Relaxed point defects in Na2SeS (P-6m2)

Each is one defect in a periodic cell, named by the atoms that it adds and removes. Nearby atoms may have rearranged, and its site needn't be the most stable one. Unless it was free, the lattice is the bulk crystal's, which may come from another functional.

One S vacancy (Na28S13Se14, charge -2), relaxed in r2SCAN+rVV10:
55
Lattice="4.531 0 -10.4093 2.2655 11.7719 0 11.3275 3.924 0" pbc="T T T"
Na 6.44 1.525 -10.402
Na 14.009 5.469 -10.34
Na 15.907 8.712 -10.346
Se 11.418 6.512 -9.223
Se 6.796 6.592 -9.207
Se 9.115 10.428 -9.161
Se 13.688 10.382 -9.194
Se 15.836 14.421 -9.186
Se 9.096 2.614 -9.095
Se 4.7 2.549 -8.444
Na 11.439 11.724 -7.879
Na 11.326 3.978 -7.694
Na 6.823 4.078 -7.712
Na 9.141 7.788 -7.73
Na 6.706 11.689 -7.697
Na 15.855 11.763 -7.732
Na 13.628 7.774 -7.606
S 8.993 5.194 -6.355
S 11.292 9.261 -6.433
S 6.825 9.142 -6.277
S 13.536 13.115 -6.283
S 13.473 5.114 -6.205
S 4.465 5.342 -6.103
Na 4.607 2.531 -5.529
Na 8.976 2.578 -5.224
Na 4.528 10.406 -5.169
Na 9.063 10.531 -5.225
Na 13.542 10.53 -5.168
Na 6.75 6.543 -5.135
Na 11.321 6.489 -4.764
S 9.047 13.073 -4.384
S 11.307 9.215 -4.284
S 8.926 5.157 -4.212
S 2.367 1.174 -4.078
S 6.806 9.147 -4.124
S 13.563 13.113 -4.128
S 4.474 5.361 -3.956
Na 6.702 3.722 -2.785
Na 6.983 11.883 -2.782
Na 11.163 11.869 -2.782
Na 2.273 3.907 -2.733
Na 11.325 3.97 -2.714
Na 9.042 7.842 -2.73
Na 4.509 7.912 -2.618
Se 11.297 6.594 -1.761
Se 6.793 6.476 -1.251
Se 2.211 6.577 -1.232
Se 9.12 10.427 -1.216
Se 4.572 10.59 -1.192
Se 11.321 14.475 -1.21
Se 4.445 2.569 -1.118
Na 4.522 5.229 -0.024
Na 6.832 9.128 -0.032
Na 2.267 9.213 -0.038
Na 9.074 13.063 -0.046

One interstitial Se atom (Na28S14Se15, charge +2), relaxed in r2SCAN+rVV10:
57
Lattice="4.531 0 -10.4093 2.2655 11.7719 0 11.3275 3.924 0" pbc="T T T"
Na 6.7 9.161 -10.403
Na 15.903 9.258 -10.403
Na 13.641 13.003 -10.382
Se 4.581 2.614 -9.26
Se 8.977 2.598 -9.253
Se 9.078 10.492 -9.27
Se 11.327 6.491 -9.175
Se 6.846 6.593 -9.163
Se 6.811 1.279 -9.069
Se 13.601 10.395 -9.128
Se 15.818 14.4 -9.127
Na 15.856 11.765 -7.676
Na 11.36 3.943 -7.581
Na 9.095 7.778 -7.597
Na 13.517 7.852 -7.592
Na 6.772 4.085 -7.526
Na 6.673 11.7 -7.5
Na 11.456 11.695 -7.491
S 4.484 5.22 -6.262
S 9.067 5.215 -6.258
S 6.802 9.127 -6.262
S 13.569 5.228 -6.234
S 11.315 9.138 -6.232
S 13.597 13.09 -6.242
S 9.04 13.066 -6.102
Na 6.778 6.536 -5.174
Na 13.596 10.459 -5.17
Na 4.527 2.599 -5.108
Na 9.038 2.596 -5.145
Na 11.301 6.541 -5.133
Na 4.51 10.407 -5.14
Na 9.061 10.449 -5.134
S 2.248 1.275 -4.096
S 4.546 5.195 -4.112
S 9.05 5.235 -4.109
S 6.773 9.131 -4.112
S 11.299 9.149 -4.083
S 13.571 13.033 -4.091
S 9.057 13.087 -3.946
Na 11.149 3.807 -2.773
Na 2.261 4.124 -2.764
Na 6.873 3.96 -2.713
Na 4.525 7.745 -2.727
Na 8.978 7.893 -2.713
Na 6.943 11.651 -2.745
Na 11.31 11.77 -2.655
Na 2.254 1.316 -1.415
Se 4.672 2.69 -1.22
Se 6.799 6.53 -1.213
Se 2.265 6.591 -1.198
Se 11.193 6.644 -1.234
Se 4.531 10.299 -1.243
Se 9.075 10.449 -1.162
Se 11.285 14.382 -1.162
Na 9.007 5.196 -0.014
Na 4.517 5.315 -0.04
Na 6.875 9.092 -0.017

One interstitial Se atom (Na28S14Se15, charge -2), loosely relaxed in r2SCAN+rVV10:
57
Lattice="4.531 0 -10.4093 2.2655 11.7719 0 11.3275 3.924 0" pbc="T T T"
Na 9.108 5.125 -10.405
Na 6.345 9.333 -10.385
Na 13.903 13.29 -10.402
Na 13.584 4.801 -10.307
Se 8.889 10.303 -9.296
Se 13.788 10.336 -9.275
Se 9.095 2.277 -9.188
Se 4.583 2.544 -9.175
Se 6.901 6.457 -9.18
Se 11.367 6.485 -9.214
Se 15.787 14.331 -8.518
Na 11.349 11.176 -8.312
Na 13.637 7.747 -7.78
Na 6.969 3.823 -7.688
Na 9.105 7.834 -7.739
Na 6.701 11.718 -7.709
Na 15.976 11.716 -7.739
Na 11.177 3.852 -7.603
Se 11.274 13.095 -6.503
S 6.325 1.409 -6.352
S 8.999 5.406 -6.35
S 4.519 5.31 -6.334
S 11.399 9.048 -6.34
S 13.46 5.326 -6.165
S 7.029 9.183 -6.165
S 13.664 13.058 -6.201
Na 4.672 10.528 -5.501
Na 13.551 10.494 -5.273
Na 9.226 10.645 -5.332
Na 11.269 6.593 -5.183
Na 6.736 6.65 -5.221
Na 4.274 2.787 -5.107
Na 9.013 2.902 -4.396
S 4.481 5.356 -4.178
S 8.98 5.533 -4.205
S 11.339 9.247 -4.197
S 8.751 13.193 -4.247
S 13.807 13.076 -4.102
S 2.128 1.441 -4.016
S 6.897 9.276 -4.025
Na 11.339 11.866 -2.775
Na 11.353 3.946 -2.656
Na 6.688 3.961 -2.68
Na 4.594 7.863 -2.698
Na 9.088 7.939 -2.707
Na 6.734 11.897 -2.72
Na 2.234 4 -2.625
Se 11.282 14.448 -1.717
Se 4.503 2.682 -1.334
Se 4.524 10.434 -1.298
Se 9.074 10.529 -1.282
Se 6.866 6.511 -1.24
Se 11.276 6.521 -1.2
Se 2.298 6.662 -1.203
Na 6.819 9.097 -0.211
Na 2.285 1.274 -0.087
Na 11.453 9.097 -0.04

One interstitial Se atom (Na28S14Se15, charge +1, atomic moments summing to 0.6 μB), relaxed in r2SCAN+rVV10:
57
Lattice="4.531 0 -10.4093 2.2655 11.7719 0 11.3275 3.924 0" pbc="T T T"
Na 13.546 5.224 -10.385
Na 11.345 9.177 -10.386
Na 15.833 9.189 -10.391
Na 13.549 13.059 -10.333
Se 9.106 2.854 -9.256
Se 15.833 6.544 -9.277
Se 8.92 10.288 -9.289
Se 6.784 6.542 -9.194
Se 11.328 6.552 -9.183
Se 13.601 10.43 -9.116
Se 15.831 14.413 -9.113
Se 9.72 12.689 -8.99
Na 6.727 3.895 -7.681
Na 13.595 7.817 -7.675
Na 6.819 11.824 -7.67
Na 15.863 11.767 -7.685
Na 11.394 3.967 -7.617
Na 9.071 7.74 -7.626
Na 11.579 11.612 -7.303
S 4.51 5.212 -6.283
S 9.052 5.176 -6.298
S 6.816 9.144 -6.296
S 13.623 5.226 -6.202
S 11.333 9.067 -6.235
S 13.646 13.098 -6.222
S 9.132 13.017 -6.062
Na 6.783 6.51 -5.231
Na 4.541 10.442 -5.171
Na 4.561 2.591 -5.127
Na 9.042 2.601 -5.141
Na 11.315 6.51 -5.132
Na 9.052 10.448 -5.141
Na 13.618 10.431 -5.126
S 2.243 1.279 -4.052
S 4.534 5.191 -4.129
S 9.042 5.244 -4.147
S 6.774 9.117 -4.142
S 11.305 9.158 -4.088
S 13.575 13.04 -4.073
S 8.992 13.121 -3.895
Na 11.133 3.849 -2.73
Na 6.836 4.01 -2.702
Na 2.235 4.051 -2.739
Na 4.518 7.764 -2.735
Na 8.987 7.933 -2.7
Na 6.848 11.689 -2.728
Na 11.232 11.811 -2.652
Se 11.164 6.618 -1.276
Se 4.385 10.282 -1.271
Se 4.627 2.814 -1.242
Se 2.179 6.564 -1.233
Se 6.818 6.613 -1.215
Na 2.202 1.345 -1.142
Se 9.02 10.509 -1.145
Se 11.201 14.417 -1.146
Na 4.515 5.455 -0.087
Na 2.046 9.098 -0.045

One interstitial Se atom (Na28S14Se15, charge -1, atomic moments summing to 0.6 μB), loosely relaxed in r2SCAN+rVV10:
57
Lattice="4.531 0 -10.4093 2.2655 11.7719 0 11.3275 3.924 0" pbc="T T T"
Na 13.585 5.032 -10.384
Na 9.098 5.099 -10.378
Se 8.907 10.335 -9.27
Se 13.758 10.347 -9.297
Se 4.579 2.572 -9.183
Se 6.867 6.476 -9.206
Se 11.329 6.511 -9.203
Se 9.068 2.29 -9.126
Se 15.757 14.369 -8.871
Na 11.342 11.19 -8.248
Na 13.622 7.774 -7.78
Na 6.682 11.738 -7.75
Na 15.946 11.769 -7.762
Na 6.939 3.867 -7.677
Na 9.054 7.824 -7.735
Na 11.186 3.882 -7.628
Se 11.315 13.168 -6.492
S 4.513 5.302 -6.362
S 6.483 1.378 -6.296
S 13.521 5.281 -6.254
S 9.001 5.394 -6.277
S 11.362 9.041 -6.336
S 6.884 9.215 -6.249
S 13.797 13.129 -6.194
Na 13.533 10.527 -5.296
Na 4.673 10.583 -5.274
Na 9.16 10.567 -5.289
Na 6.739 6.644 -5.227
Na 11.295 6.564 -5.198
Na 4.348 2.769 -5.126
Na 9.023 2.862 -4.291
S 4.467 5.357 -4.207
S 11.345 9.223 -4.192
S 8.821 13.163 -4.19
S 2.182 1.388 -4.101
S 8.994 5.491 -4.131
S 6.879 9.258 -4.098
S 13.781 13.137 -4.088
Na 2.253 3.962 -2.672
Na 4.585 7.846 -2.708
Na 9.091 7.933 -2.717
Na 11.362 11.802 -2.731
Na 6.74 11.879 -2.704
Na 6.654 3.982 -2.643
Na 11.377 3.977 -2.62
Se 11.299 14.417 -1.514
Se 4.489 2.66 -1.332
Se 4.515 10.426 -1.281
Se 9.065 10.511 -1.306
Se 6.844 6.521 -1.233
Se 11.289 6.534 -1.21
Se 2.322 6.583 -1.233
Na 6.807 9.1 -0.17
Na 2.282 1.28 -0.064
Na 11.436 9.108 -0.056
Na 9.155 13.184 -0.075
Na 2.007 9.21 -0.025

One interstitial S atom (Na28S15Se14, charge +2), relaxed in r2SCAN+rVV10:
57
Lattice="4.531 0 -10.4093 2.2655 11.7719 0 11.3275 3.924 0" pbc="T T T"
Na 13.555 5.2 -10.399
Na 6.698 9.168 -10.399
Na 15.897 9.253 -10.385
Na 13.644 13.009 -10.39
Se 8.897 2.501 -9.258
Se 9.108 10.623 -9.26
Se 4.569 2.629 -9.236
Se 11.307 6.484 -9.174
Se 6.849 6.607 -9.158
S 6.862 1.244 -9.089
Se 13.585 10.41 -9.134
Se 15.815 14.396 -9.131
Na 15.859 11.766 -7.67
Na 11.367 3.939 -7.573
Na 6.755 4.046 -7.565
Na 9.093 7.785 -7.58
Na 13.531 7.835 -7.61
Na 6.689 11.746 -7.531
Na 11.448 11.694 -7.479
S 4.491 5.211 -6.251
S 9.064 5.212 -6.273
S 6.8 9.137 -6.267
S 13.574 5.227 -6.205
S 11.324 9.136 -6.236
S 13.611 13.087 -6.238
S 9.06 13.062 -6.148
Na 9.048 2.593 -5.163
Na 6.777 6.532 -5.18
Na 13.601 10.456 -5.166
Na 4.534 2.598 -5.115
Na 11.301 6.542 -5.131
Na 4.521 10.423 -5.136
Na 9.062 10.454 -5.14
S 2.251 1.286 -4.066
S 4.548 5.191 -4.101
S 9.052 5.226 -4.123
S 6.779 9.129 -4.114
S 11.299 9.15 -4.086
S 13.581 13.037 -4.086
S 9.063 13.083 -3.993
Na 11.162 3.819 -2.778
Na 2.251 4.105 -2.761
Na 6.943 11.66 -2.764
Na 6.875 3.956 -2.727
Na 4.531 7.735 -2.724
Na 8.979 7.883 -2.701
Na 11.308 11.771 -2.662
Na 2.242 1.314 -1.34
Se 4.657 2.688 -1.203
Se 6.796 6.513 -1.207
Se 2.256 6.594 -1.194
Se 11.203 6.644 -1.211
Se 4.529 10.305 -1.214
Se 9.069 10.451 -1.167
Se 11.289 14.392 -1.167
Na 4.502 5.313 -0.032
Na 6.874 9.084 -0.016

One interstitial S atom (Na28S15Se14, charge -2), relaxed in r2SCAN+rVV10:
57
Lattice="4.531 0 -10.4093 2.2655 11.7719 0 11.3275 3.924 0" pbc="T T T"
Na 13.617 5.222 -10.364
Na 9.071 5.38 -10.396
Na 15.863 9.266 -10.398
Na 7.245 9.507 -10.332
Se 9.133 2.789 -9.219
Se 11.359 6.615 -9.191
Se 15.718 6.69 -9.201
Se 13.56 10.609 -9.177
Se 15.913 14.296 -9.181
Se 6.77 6.583 -9.141
S 8.515 11.89 -8.742
Se 9.558 9.94 -8.574
Na 6.736 3.758 -7.813
Na 11.299 11.957 -7.774
Na 11.415 3.95 -7.715
Na 13.465 8.075 -7.741
Na 15.81 11.752 -7.693
Na 8.937 7.567 -7.473
Na 6.325 11.732 -7.343
S 13.444 5.571 -6.47
S 8.836 12.86 -6.466
S 13.539 13.064 -6.353
S 9.02 5.062 -6.255
S 4.524 5.23 -6.272
S 6.634 9.038 -6.249
S 11.291 9.165 -5.977
Na 9.021 10.449 -5.369
Na 8.912 2.479 -5.246
Na 4.577 2.613 -5.232
Na 6.797 6.446 -5.175
Na 13.578 10.425 -5.162
Na 11.302 6.548 -5.102
Na 4.511 10.295 -4.709
S 2.285 1.235 -4.356
S 13.436 12.973 -4.211
S 4.55 5.243 -4.117
S 9.084 5.192 -4.111
S 6.963 9.003 -4.132
S 9.052 13.215 -3.978
S 11.483 9.031 -3.838
Na 6.931 11.815 -2.826
Na 6.893 3.935 -2.678
Na 11.315 3.938 -2.744
Na 2.38 3.976 -2.661
Na 4.53 7.895 -2.672
Na 11.244 11.811 -2.69
Na 9.139 7.874 -2.644
Se 4.584 10.595 -1.807
Se 4.654 2.774 -1.244
Se 6.837 6.623 -1.22
Se 2.273 6.705 -1.156
Se 11.368 6.667 -1.218
Se 9.081 10.492 -1.194
Se 11.422 14.412 -1.195
Na 2.387 1.286 -0.542
Na 6.644 9.366 -0.297
Na 9.099 13.15 -0.075

One interstitial S atom (Na28S15Se14, charge +1, atomic moments summing to 0.6 μB), loosely relaxed in r2SCAN+rVV10:
57
Lattice="4.531 0 -10.4093 2.2655 11.7719 0 11.3275 3.924 0" pbc="T T T"
Na 13.532 5.254 -10.385
Na 15.828 9.193 -10.4
Na 13.586 13.076 -10.331
Se 15.799 6.581 -9.279
Se 9.001 10.349 -9.273
Se 9.101 2.758 -9.21
Se 6.796 6.556 -9.193
Se 11.295 6.554 -9.188
Se 13.593 10.445 -9.13
Se 15.865 14.428 -9.115
S 9.681 12.558 -9
Na 6.735 3.855 -7.724
Na 13.578 7.826 -7.685
Na 15.864 11.765 -7.687
Na 6.84 11.88 -7.689
Na 11.396 3.966 -7.622
Na 9.065 7.748 -7.606
Na 11.56 11.664 -7.348
S 4.511 5.198 -6.281
S 9.055 5.179 -6.304
S 6.81 9.146 -6.302
S 13.622 5.233 -6.197
S 11.332 9.092 -6.248
S 13.652 13.095 -6.206
S 9.132 13.005 -6.088
Na 6.78 6.503 -5.248
Na 4.546 10.46 -5.174
Na 4.561 2.588 -5.128
Na 9.046 2.6 -5.148
Na 11.319 6.517 -5.14
Na 9.052 10.449 -5.145
Na 13.615 10.434 -5.129
S 9.04 5.24 -4.152
S 4.532 5.192 -4.127
S 6.776 9.119 -4.148
S 11.306 9.158 -4.099
S 13.587 13.045 -4.058
S 2.242 1.29 -4.044
S 9.01 13.122 -3.924
Na 11.154 3.869 -2.735
Na 2.236 4.025 -2.74
Na 6.82 3.982 -2.699
Na 4.517 7.76 -2.73
Na 8.986 7.918 -2.715
Na 6.84 11.718 -2.734
Na 11.25 11.809 -2.656
Se 11.153 6.629 -1.289
Se 4.594 2.755 -1.185
Se 2.19 6.559 -1.226
Se 6.793 6.591 -1.22
Se 4.401 10.312 -1.249
Se 9.021 10.52 -1.157
Se 11.229 14.426 -1.144
Na 2.157 1.372 -0.98
Na 4.502 5.392 -0.057
Na 2.08 9.105 -0.029
Na 6.836 9.16 0

One interstitial S atom (Na28S15Se14, charge -1, atomic moments summing to 0.6 μB), loosely relaxed in r2SCAN+rVV10:
57
Lattice="4.531 0 -10.4093 2.2655 11.7719 0 11.3275 3.924 0" pbc="T T T"
Na 9.081 5.359 -10.403
Na 15.879 9.269 -10.4
Na 7.009 9.359 -10.379
Na 13.645 5.231 -10.335
Se 9.126 2.766 -9.239
Se 6.787 6.586 -9.177
Se 11.344 6.621 -9.199
Se 15.749 6.745 -9.184
Se 13.569 10.568 -9.202
Se 15.859 14.34 -9.166
Se 9.433 9.978 -8.989
S 8.483 11.935 -8.757
Na 6.78 3.765 -7.777
Na 11.223 11.908 -7.779
Na 11.355 3.951 -7.713
Na 13.513 7.977 -7.739
Na 15.827 11.758 -7.725
Na 8.984 7.657 -7.534
Na 6.377 11.678 -7.326
S 9.024 5.127 -6.257
S 4.496 5.21 -6.3
S 13.467 5.39 -6.281
S 6.728 9.033 -6.291
S 13.551 13.08 -6.338
S 11.268 9.15 -6.227
S 8.949 12.953 -6.104
Na 9.045 10.424 -5.254
Na 13.554 10.458 -5.252
Na 4.534 2.631 -5.156
Na 8.998 2.551 -5.185
Na 6.768 6.451 -5.204
Na 11.282 6.557 -5.136
Na 4.511 10.392 -4.818
S 6.87 9.065 -4.15
S 13.515 13.011 -4.186
S 2.259 1.322 -4.137
S 4.5 5.238 -4.143
S 9.075 5.221 -4.106
S 11.357 9.142 -4.071
S 9.086 13.226 -3.904
Na 11.334 3.903 -2.677
Na 2.274 4.022 -2.679
Na 6.864 3.986 -2.663
Na 4.563 7.827 -2.705
Na 9.123 7.877 -2.687
Na 6.915 11.807 -2.733
Na 11.338 11.833 -2.678
Se 4.638 10.445 -1.613
Se 4.625 2.766 -1.261
Se 6.878 6.563 -1.228
Se 11.345 6.617 -1.199
Se 2.291 6.661 -1.203
Se 9.156 10.538 -1.229
Se 11.376 14.425 -1.182
Na 2.384 1.301 -0.535
Na 6.897 9.226 -0.288
Na 9.072 13.147 -0.027

Na in place of one Se atom (Na29S14Se13, charge -1), relaxed in r2SCAN+rVV10:
56
Lattice="4.531 0 -10.4093 2.2655 11.7719 0 11.3275 3.924 0" pbc="T T T"
Se 6.856 6.691 -9.296
Se 13.508 10.549 -9.267
Se 9.001 10.649 -9.266
Se 15.695 14.299 -9.311
Se 11.241 6.557 -9.243
Se 8.952 2.698 -8.578
Na 4.88 2.489 -8.059
Na 9.081 7.942 -7.761
Na 13.375 7.98 -7.789
Na 15.801 11.725 -7.808
Na 11.299 3.905 -7.686
Na 6.589 11.254 -7.652
Na 11.252 11.836 -7.655
Na 7.169 4.455 -7.58
S 4.557 5.093 -6.687
S 13.6 5.236 -6.603
S 8.725 12.646 -6.441
S 6.716 8.926 -6.255
S 11.333 9.183 -6.25
S 13.701 12.95 -6.245
S 9.214 5.421 -6.072
Na 9.102 2.611 -5.599
Na 11.426 6.592 -5.197
Na 13.627 10.412 -5.192
Na 9.035 10.286 -5.128
Na 4.498 10.351 -5.143
Na 6.931 6.55 -4.986
Na 4.553 2.536 -4.75
S 4.613 5.219 -4.534
S 2.248 1.192 -4.446
S 9.208 12.983 -4.387
S 6.78 9.137 -4.112
S 11.37 9.146 -4.096
S 13.614 13.011 -4.098
S 9.135 5.287 -3.936
Na 6.821 3.899 -2.823
Na 6.858 11.823 -2.81
Na 11.306 11.82 -2.791
Na 4.519 7.866 -2.701
Na 2.041 3.789 -2.519
Na 11.353 4.183 -2.516
Na 9.307 7.741 -2.412
Se 4.51 2.683 -1.912
Se 2.302 6.572 -1.312
Se 6.758 6.594 -1.269
Se 4.527 10.547 -1.298
Se 9.031 10.548 -1.288
Se 11.299 14.395 -1.332
Se 11.334 6.57 -0.47
Na 2.699 1.53 -0.092
Na 4.518 4.835 -0.079
Na 2.254 9.242 -0.143
Na 6.736 9.222 -0.075
Na 8.938 5.177 -0.033
Na 11.315 9.33 -0.036
Na 8.584 13.346 -0.033

Na in place of one S atom (Na29S13Se14, charge -1), relaxed in r2SCAN+rVV10:
56
Lattice="4.531 0 -10.4093 2.2655 11.7719 0 11.3275 3.924 0" pbc="T T T"
Na 9.054 5.215 -10.395
Na 13.969 5.452 -10.375
Na 16 8.687 -10.383
Se 13.879 10.278 -9.305
Se 15.735 14.395 -9.251
Se 11.424 6.5 -9.205
Se 6.854 6.685 -9.22
Se 9.081 2.531 -9.046
Se 9.222 10.469 -9.028
Se 4.764 2.466 -8.402
Na 11.822 11.553 -7.931
Na 11.27 3.977 -7.679
Na 6.658 4.337 -7.663
Na 9.164 7.79 -7.698
Na 15.885 11.808 -7.748
Na 13.64 7.752 -7.618
Na 6.4 11.639 -7.635
Na 9.221 12.984 -7.336
S 11.29 9.264 -6.415
S 8.931 5.202 -6.339
S 13.566 13.145 -6.259
S 13.37 5.164 -6.169
S 6.787 9.158 -6.233
S 4.421 5.402 -6.138
Na 4.504 2.615 -5.449
Na 9.079 2.642 -5.109
Na 6.716 6.571 -5.105
Na 4.512 10.435 -5.106
Na 9.049 10.398 -5.133
Na 13.544 10.543 -5.121
Na 11.282 6.495 -4.752
S 9.072 13.052 -4.601
S 11.338 9.205 -4.268
S 8.902 5.193 -4.195
S 2.391 1.213 -4.06
S 6.765 9.16 -4.08
S 13.584 13.107 -4.103
S 4.47 5.319 -3.992
Na 6.709 3.746 -2.787
Na 11.194 11.841 -2.795
Na 6.965 11.887 -2.801
Na 2.24 3.916 -2.745
Na 11.353 3.977 -2.687
Na 8.994 7.814 -2.717
Na 4.522 7.891 -2.572
Se 11.253 6.602 -1.761
Se 9.098 10.415 -1.305
Se 11.319 14.468 -1.266
Se 6.783 6.448 -1.23
Se 2.205 6.587 -1.234
Se 4.416 2.56 -1.074
Se 4.584 10.603 -1.068
Na 1.861 1.543 -0.129
Na 9.063 13.025 -0.111
Na 6.868 9.11 -0.031
Na 2.267 9.268 -0.022

Na in place of one S atom (Na29S13Se14, charge -3, atomic moments summing to 1.2 μB), relaxed in r2SCAN+rVV10:
56
Lattice="4.531 0 -10.4093 2.2655 11.7719 0 11.3275 3.924 0" pbc="T T T"
Na 10.99 9.391 -10.376
Na 7.174 9.516 -10.392
Na 13.352 13.121 -10.393
Na 13.746 5.329 -10.347
Se 6.853 6.829 -9.245
Se 13.689 10.355 -9.223
Se 15.707 14.354 -9.243
Se 11.313 6.578 -9.15
Se 4.667 2.606 -8.733
Se 8.942 2.601 -8.733
Se 9.079 10.689 -8.433
Na 6.802 4.386 -7.806
Na 11.262 3.924 -7.684
Na 13.633 7.747 -7.675
Na 6.472 11.559 -7.668
Na 11.631 11.572 -7.7
Na 15.829 11.785 -7.715
Na 9.106 7.959 -7.636
Na 6.793 1.406 -7.32
S 13.457 5.132 -6.373
S 6.681 8.979 -6.252
S 13.612 13.026 -6.285
S 4.513 5.277 -6.222
S 9.057 5.325 -6.195
S 11.518 9.028 -6.17
Na 9.091 10.413 -5.451
Na 9.102 2.645 -5.312
Na 4.471 2.66 -5.192
Na 6.791 6.493 -5.079
Na 13.616 10.458 -5.087
Na 11.29 6.543 -4.976
Na 4.552 10.404 -4.749
S 9.074 13.09 -4.626
S 2.247 1.373 -4.246
S 4.535 5.298 -4.069
S 6.945 9.053 -4.128
S 13.506 13.013 -4.144
S 9.02 5.178 -4.049
S 11.358 9.2 -4.037
Na 6.756 3.678 -2.788
Na 6.897 11.859 -2.842
Na 11.125 11.875 -2.8
Na 2.241 3.893 -2.662
Na 11.386 3.938 -2.69
Na 9.088 7.796 -2.601
Na 4.542 7.855 -2.63
Se 4.607 10.484 -1.748
Se 4.471 2.605 -1.419
Se 11.359 6.495 -1.382
Se 6.779 6.523 -1.168
Se 2.207 6.605 -1.243
Se 9.046 10.414 -1.232
Se 11.358 14.397 -1.245
Na 2.295 1.074 -0.121
Na 4.51 5.07 -0.003
Na 11.405 8.973 -0.018

Na in place of one S atom (Na29S13Se14, charge -2, atomic moments summing to 0.6 μB), relaxed in r2SCAN+rVV10:
56
Lattice="4.531 0 -10.4093 2.2655 11.7719 0 11.3275 3.924 0" pbc="T T T"
Na 9.039 5.291 -10.405
Na 10.974 9.392 -10.391
Na 7.162 9.527 -10.377
Na 13.762 5.333 -10.336
Se 6.821 6.875 -9.253
Se 13.706 10.325 -9.259
Se 11.346 6.619 -9.161
Se 15.766 14.382 -9.246
Se 9.064 2.655 -9.018
Se 4.728 2.609 -8.721
Se 9.1 10.724 -8.41
Na 6.743 4.451 -7.823
Na 11.341 3.975 -7.693
Na 13.665 7.753 -7.671
Na 11.662 11.457 -7.728
Na 15.772 11.805 -7.71
Na 9.103 7.963 -7.634
Na 6.51 11.568 -7.627
Na 6.883 1.441 -7.292
S 13.447 13.091 -6.376
S 9.034 5.202 -6.259
S 13.532 5.164 -6.308
S 6.651 8.963 -6.276
S 4.492 5.287 -6.158
S 11.511 8.987 -6.176
Na 9.089 10.418 -5.43
Na 4.467 2.655 -5.306
Na 9.065 2.63 -5.091
Na 6.786 6.478 -5.087
Na 13.593 10.453 -5.08
Na 11.3 6.515 -5.014
Na 4.567 10.424 -4.753
S 9.012 13.113 -4.559
S 2.266 1.396 -4.177
S 6.942 9.042 -4.157
S 13.527 13.025 -4.23
S 9.023 5.182 -4.106
S 4.518 5.261 -4.006
S 11.346 9.192 -4.048
Na 6.874 11.814 -2.826
Na 11.157 11.846 -2.784
Na 6.726 3.711 -2.729
Na 11.369 3.928 -2.726
Na 4.563 7.848 -2.668
Na 2.213 3.901 -2.643
Na 9.09 7.787 -2.646
Se 4.571 10.457 -1.757
Se 11.347 6.476 -1.39
Se 2.2 6.597 -1.253
Se 9.04 10.384 -1.266
Se 11.344 14.409 -1.256
Se 6.806 6.515 -1.182
Se 4.406 2.588 -1.052
Na 2.108 0.966 -0.098
Na 11.396 8.953 -0.04
Na 9.02 13.028 -0.037

Se in place of one Na atom (Na27S14Se15, charge +1), loosely relaxed in r2SCAN+rVV10:
56
Lattice="4.531 0 -10.4093 2.2655 11.7719 0 11.3275 3.924 0" pbc="T T T"
Na 9.076 5.253 -10.392
Se 9.058 2.638 -9.184
Se 6.796 6.534 -9.203
Se 11.345 6.54 -9.179
Se 13.603 10.485 -9.184
Se 4.532 2.5 -9.091
Se 9.074 10.497 -9.138
Se 15.864 14.372 -9.134
Se 6.786 11.754 -8.801
Na 6.896 3.971 -7.589
Na 11.275 3.984 -7.6
Na 9.046 7.782 -7.605
Na 13.483 7.887 -7.588
Na 15.891 11.687 -7.597
Na 11.399 11.858 -7.602
S 4.5 5.168 -6.312
S 11.265 9.223 -6.267
S 13.669 13.103 -6.256
S 9.072 5.244 -6.181
S 13.43 5.329 -6.199
S 6.785 8.985 -6.233
S 9.225 13.189 -6.234
Na 4.534 2.477 -5.323
Na 4.647 10.53 -5.308
Na 8.932 10.552 -5.32
Na 13.594 10.463 -5.184
Na 9.137 2.646 -5.123
Na 6.771 6.464 -5.125
Na 11.269 6.606 -5.111
S 4.5 5.147 -4.161
S 2.22 1.329 -4.05
S 6.777 9.116 -4.087
S 11.277 9.2 -4.117
S 9.107 13.101 -4.09
S 13.652 13.083 -4.103
S 9.055 5.237 -4.028
Na 11.312 11.748 -2.761
Na 2.273 3.932 -2.736
Na 6.76 3.907 -2.732
Na 11.352 3.927 -2.707
Na 4.542 7.815 -2.749
Na 9.009 7.906 -2.736
Na 6.816 11.809 -2.742
Se 4.532 2.674 -1.225
Se 2.281 6.529 -1.248
Se 6.781 6.541 -1.225
Se 9.057 10.496 -1.229
Se 11.312 6.625 -1.089
Se 4.612 10.437 -1.131
Se 11.258 14.342 -1.125
Na 2.335 1.354 -0.117
Na 8.996 5.243 -0.119
Na 2.278 9.101 -0.115
Na 6.915 9.093 -0.027
Na 11.316 9.271 -0.047
Na 8.953 13.049 -0.029
